Relaxed surfaces of MgCoSi (P4/nmm)

Miller indices refer to the conventional cell with roughly a = 3.8 Å, c = 6.0 Å. A slab's termination, or an adsorbate's site, needn't be the most stable one. Unless it was free, the lattice is the bulk crystal's, which may come from another functional.

A (001) slab (6 Co, 6 Mg and 6 Si atoms), relaxed in r2SCAN:
18
Lattice="3.7847 0 0 0 3.7847 0 0 0 30.4065" pbc="T T F"
Mg 2.839 2.839 7.244
Si 0.946 0.946 7.891
Co 2.839 0.946 9.161
Co 0.946 2.839 9.161
Si 2.839 2.839 10.426
Mg 0.946 0.946 11.145
Mg 2.839 2.839 13.222
Si 0.946 0.946 13.939
Co 2.839 0.946 15.203
Co 0.946 2.839 15.203
Si 2.839 2.839 16.467
Mg 0.946 0.946 17.185
Mg 2.839 2.839 19.261
Si 0.946 0.946 19.98
Co 2.839 0.946 21.245
Co 0.946 2.839 21.245
Si 2.839 2.839 22.515
Mg 0.946 0.946 23.163
